Relaxed crystal structures

RuCu (P-3m1), relaxed in r2SCAN:
{"group": "P-3m1", "cell": {"a": 2.658, "c": 8.379}, "sites": [["Ru", "2d", "1/3", "2/3", 0.122], ["Cu", "2d", "1/3", "2/3", 0.6195]]}

RuCu (P-3m1), relaxed in r2SCAN:
{"group": "P-3m1", "cell": {"a": 2.667, "c": 165.121}, "sites": [["Ru", "2d", "1/3", "2/3", 0.0065], ["Ru", "2d", "2/3", "1/3", 0.0195], ["Ru", "2d", "1/3", "2/3", 0.0325], ["Ru", "2d", "2/3", "1/3", 0.0455], ["Ru", "2d", "1/3", "2/3", 0.0585], ["Ru", "2d", "2/3", "1/3", 0.0715], ["Ru", "2d", "1/3", "2/3", 0.0845], ["Ru", "2d", "2/3", "1/3", 0.0975], ["Ru", "2d", "1/3", "2/3", 0.1105], ["Ru", "2d", "2/3", "1/3", 0.1235], ["Ru", "2d", "1/3", "2/3", 0.1365], ["Ru", "2d", "2/3", "1/3", 0.1495], ["Ru", "2d", "1/3", "2/3", 0.1625], ["Ru", "2d", "2/3", "1/3", 0.1755], ["Ru", "2d", "1/3", "2/3", 0.1885], ["Ru", "2d", "2/3", "1/3", 0.2014], ["Ru", "2d", "1/3", "2/3", 0.2144], ["Ru", "2d", "2/3", "1/3", 0.2275], ["Ru", "2d", "1/3", "2/3", 0.2405], ["Ru", "2d", "2/3", "1/3", 0.2532], ["Cu", "2c", 0, 0, 0.2663], ["Cu", "2d", "1/3", "2/3", 0.2783], ["Cu", "2d", "2/3", "1/3", 0.2903], ["Cu", "2c", 0, 0, 0.3023], ["Cu", "2d", "1/3", "2/3", 0.3143], ["Cu", "2d", "2/3", "1/3", 0.3262], ["Cu", "2c", 0, 0, 0.3382], ["Cu", "2d", "1/3", "2/3", 0.3502], ["Cu", "2d", "2/3", "1/3", 0.3622], ["Cu", "2c", 0, 0, 0.3742], ["Cu", "2d", "1/3", "2/3", 0.3861], ["Cu", "2d", "2/3", "1/3", 0.3981], ["Cu", "2c", 0, 0, 0.4101], ["Cu", "2d", "1/3", "2/3", 0.4221], ["Cu", "2d", "2/3", "1/3", 0.4341], ["Cu", "2c", 0, 0, 0.4461], ["Cu", "2d", "1/3", "2/3", 0.4581], ["Cu", "2d", "2/3", "1/3", 0.47], ["Cu", "2c", 0, 0, 0.482], ["Cu", "2d", "1/3", "2/3", 0.494]]}

RuCu (P2/m), relaxed in r2SCAN:
{"group": "P2/m", "cell": {"a": 4.26, "b": 2.679, "c": 88.092, "beta": 88.28}, "sites": [["Ru", "2m", 0.2445, 0, 0.0089], ["Ru", "2n", 0.7389, 0.5, 0.0178], ["Ru", "2n", 0.228, 0.5, 0.0355], ["Ru", "2m", 0.7224, 0, 0.0445], ["Ru", "2m", 0.2115, 0, 0.0622], ["Ru", "2n", 0.7059, 0.5, 0.0712], ["Ru", "2n", 0.1949, 0.5, 0.0889], ["Ru", "2m", 0.6894, 0, 0.0979], ["Ru", "2m", 0.1784, 0, 0.1155], ["Ru", "2n", 0.6729, 0.5, 0.1245], ["Ru", "2n", 0.1618, 0.5, 0.1423], ["Ru", "2m", 0.6563, 0, 0.1512], ["Ru", "2m", 0.1453, 0, 0.1689], ["Ru", "2n", 0.6398, 0.5, 0.1779], ["Ru", "2n", 0.1288, 0.5, 0.1955], ["Ru", "2m", 0.6233, 0, 0.2045], ["Ru", "2m", 0.112, 0, 0.2225], ["Ru", "2n", 0.6065, 0.5, 0.2312], ["Ru", "2n", 0.0955, 0.5, 0.2488], ["Ru", "2m", 0.5905, 0, 0.2572], ["Cu", "2m", 0.0772, 0, 0.2758], ["Cu", "2n", 0.5712, 0.5, 0.282], ["Cu", "2m", 0.5226, 0, 0.3046], ["Cu", "2n", 0.0311, 0.5, 0.301], ["Cu", "2m", 0.8987, 0, 0.3256], ["Cu", "2n", 0.3895, 0.5, 0.327], ["Cu", "2m", 0.2416, 0, 0.3498], ["Cu", "2n", 0.746, 0.5, 0.3492], ["Cu", "2m", 0.5921, 0, 0.3725], ["Cu", "2n", 0.0905, 0.5, 0.3728], ["Cu", "2m", 0.9384, 0, 0.3959], ["Cu", "2n", 0.439, 0.5, 0.3958], ["Cu", "2m", 0.286, 0, 0.4189], ["Cu", "2n", 0.7858, 0.5, 0.419], ["Cu", "2m", 0.6326, 0, 0.4421], ["Cu", "2n", 0.1327, 0.5, 0.4421], ["Cu", "2m", 0.9795, 0, 0.4653], ["Cu", "2n", 0.4795, 0.5, 0.4653], ["Cu", "2m", 0.3264, 0, 0.4884], ["Cu", "2n", 0.8265, 0.5, 0.4884]]}

RuCu (Pmma), relaxed in r2SCAN:
{"group": "Pmma", "cell": {"a": 4.23, "b": 2.677, "c": 89.076}, "sites": [["Ru", "2e", 0.25, 0, 0.0088], ["Ru", "2f", 0.75, 0.5, 0.0177], ["Ru", "2f", 0.25, 0.5, 0.0352], ["Ru", "2e", 0.75, 0, 0.0441], ["Ru", "2e", 0.25, 0, 0.0616], ["Ru", "2f", 0.75, 0.5, 0.0705], ["Ru", "2f", 0.25, 0.5, 0.0881], ["Ru", "2e", 0.75, 0, 0.097], ["Ru", "2e", 0.25, 0, 0.1145], ["Ru", "2f", 0.75, 0.5, 0.1234], ["Ru", "2f", 0.25, 0.5, 0.1409], ["Ru", "2e", 0.75, 0, 0.1498], ["Ru", "2e", 0.25, 0, 0.1674], ["Ru", "2f", 0.75, 0.5, 0.1762], ["Ru", "2f", 0.25, 0.5, 0.1937], ["Ru", "2e", 0.75, 0, 0.2026], ["Ru", "2e", 0.25, 0, 0.2204], ["Ru", "2f", 0.75, 0.5, 0.2292], ["Ru", "2f", 0.25, 0.5, 0.2464], ["Ru", "2e", 0.75, 0, 0.255], ["Cu", "2e", 0.25, 0, 0.2727], ["Cu", "2f", 0.75, 0.5, 0.2801], ["Cu", "2f", 0.25, 0.5, 0.2968], ["Cu", "2e", 0.75, 0, 0.3034], ["Cu", "2e", 0.25, 0, 0.3205], ["Cu", "2f", 0.75, 0.5, 0.3268], ["Cu", "2f", 0.25, 0.5, 0.3441], ["Cu", "2e", 0.75, 0, 0.3503], ["Cu", "2e", 0.25, 0, 0.3677], ["Cu", "2f", 0.75, 0.5, 0.3737], ["Cu", "2f", 0.25, 0.5, 0.3912], ["Cu", "2e", 0.75, 0, 0.3972], ["Cu", "2e", 0.25, 0, 0.4147], ["Cu", "2f", 0.75, 0.5, 0.4207], ["Cu", "2f", 0.25, 0.5, 0.4382], ["Cu", "2e", 0.75, 0, 0.4442], ["Cu", "2e", 0.25, 0, 0.4617], ["Cu", "2f", 0.75, 0.5, 0.4677], ["Cu", "2f", 0.25, 0.5, 0.4852], ["Cu", "2e", 0.75, 0, 0.4912]]}

RuCu (Pmma), relaxed in r2SCAN:
{"group": "Pmma", "cell": {"a": 4.223, "b": 2.625, "c": 4.602}, "sites": [["Ru", "2e", 0.25, 0, 0.3625], ["Cu", "2f", 0.25, 0.5, 0.8626]]}

RuCu (C2/m), relaxed in r2SCAN:
{"group": "C2/m", "cell": {"a": 9.747, "b": 2.697, "c": 76.208, "beta": 92.72}, "sites": [["Ru", "4i", 0.1775, 0, 0.0113], ["Ru", "4i", 0.4484, 0, 0.0157], ["Ru", "4i", 0.8035, 0, 0.0382], ["Ru", "4i", 0.0743, 0, 0.0427], ["Ru", "4i", 0.4294, 0, 0.0652], ["Ru", "4i", 0.7003, 0, 0.0696], ["Ru", "4i", 0.0555, 0, 0.0921], ["Ru", "4i", 0.3264, 0, 0.0966], ["Ru", "4i", 0.6815, 0, 0.1191], ["Ru", "4i", 0.9523, 0, 0.1236], ["Ru", "4i", 0.3072, 0, 0.1461], ["Ru", "4i", 0.578, 0, 0.1505], ["Ru", "4i", 0.9332, 0, 0.173], ["Ru", "4i", 0.2042, 0, 0.1775], ["Ru", "4i", 0.5591, 0, 0.1999], ["Ru", "4i", 0.8296, 0, 0.2044], ["Ru", "4i", 0.1864, 0, 0.2271], ["Ru", "4i", 0.4582, 0, 0.2316], ["Ru", "4i", 0.8088, 0, 0.2533], ["Ru", "4i", 0.0842, 0, 0.258], ["Cu", "4i", 0.4273, 0, 0.2789], ["Cu", "4i", 0.7098, 0, 0.2848], ["Cu", "4i", 0.0464, 0, 0.3017], ["Cu", "4i", 0.3349, 0, 0.3091], ["Cu", "4i", 0.6656, 0, 0.3245], ["Cu", "4i", 0.961, 0, 0.3327], ["Cu", "4i", 0.2873, 0, 0.3471], ["Cu", "4i", 0.5871, 0, 0.3562], ["Cu", "4i", 0.91, 0, 0.3698], ["Cu", "4i", 0.2132, 0, 0.3794], ["Cu", "4i", 0.5337, 0, 0.3924], ["Cu", "4i", 0.8393, 0, 0.4025], ["Cu", "4i", 0.1578, 0, 0.4151], ["Cu", "4i", 0.4652, 0, 0.4254], ["Cu", "4i", 0.7825, 0, 0.4377], ["Cu", "4i", 0.091, 0, 0.4483], ["Cu", "4i", 0.4074, 0, 0.4605], ["Cu", "4i", 0.7166, 0, 0.4712], ["Cu", "4i", 0.0326, 0, 0.4832], ["Cu", "4i", 0.3421, 0, 0.494]]}

RuCu (P2/m), no spin, relaxed in r2SCAN:
{"group": "P2/m", "cell": {"a": 4.25, "b": 2.68, "c": 35.431, "beta": 87.73}, "sites": [["Ru", "2m", 0.2428, 0, 0.022], ["Ru", "2n", 0.7354, 0.5, 0.0442], ["Ru", "2n", 0.2211, 0.5, 0.0884], ["Ru", "2m", 0.7136, 0, 0.1106], ["Ru", "2m", 0.1989, 0, 0.1553], ["Ru", "2n", 0.6917, 0.5, 0.177], ["Ru", "2n", 0.1774, 0.5, 0.2208], ["Ru", "2m", 0.6706, 0, 0.2417], ["Cu", "2m", 0.1545, 0, 0.2879], ["Cu", "2n", 0.648, 0.5, 0.3035], ["Cu", "2m", 0.604, 0, 0.3598], ["Cu", "2n", 0.1127, 0.5, 0.3505], ["Cu", "2m", 0.9833, 0, 0.4115], ["Cu", "2n", 0.4729, 0.5, 0.4156], ["Cu", "2m", 0.3235, 0, 0.4723], ["Cu", "2n", 0.8303, 0.5, 0.4701]]}

RuCu (C2/m), relaxed in r2SCAN:
{"group": "C2/m", "cell": {"a": 9.703, "b": 2.689, "c": 46.27, "beta": 93.16}, "sites": [["Ru", "4i", 0.0381, 0, 0.2957], ["Ru", "4i", 0.0609, 0, 0.6521], ["Ru", "4i", 0.0769, 0, 0.5704], ["Ru", "4i", 0.1782, 0, 0.5186], ["Ru", "4i", 0.1943, 0, 0.4369], ["Ru", "4i", 0.2952, 0, 0.3849], ["Ru", "4i", 0.3101, 0, 0.3031], ["Ru", "4i", 0.3144, 0, 0.7402], ["Ru", "4i", 0.3319, 0, 0.6595], ["Ru", "4i", 0.4107, 0, 0.2521], ["Ru", "4i", 0.4335, 0, 0.6076], ["Ru", "4i", 0.4494, 0, 0.526], ["Cu", "4i", 0.0414, 0, 0.9742], ["Cu", "4i", 0.0656, 0, 0.2172], ["Cu", "4i", 0.087, 0, 0.9102], ["Cu", "4i", 0.1617, 0, 0.1679], ["Cu", "4i", 0.1741, 0, 0.8594], ["Cu", "4i", 0.204, 0, 0.1023], ["Cu", "4i", 0.2145, 0, 0.792], ["Cu", "4i", 0.2889, 0, 0.051], ["Cu", "4i", 0.3351, 0, 0.9875], ["Cu", "4i", 0.4182, 0, 0.936], ["Cu", "4i", 0.4455, 0, 0.1789], ["Cu", "4i", 0.4629, 0, 0.8713]]}
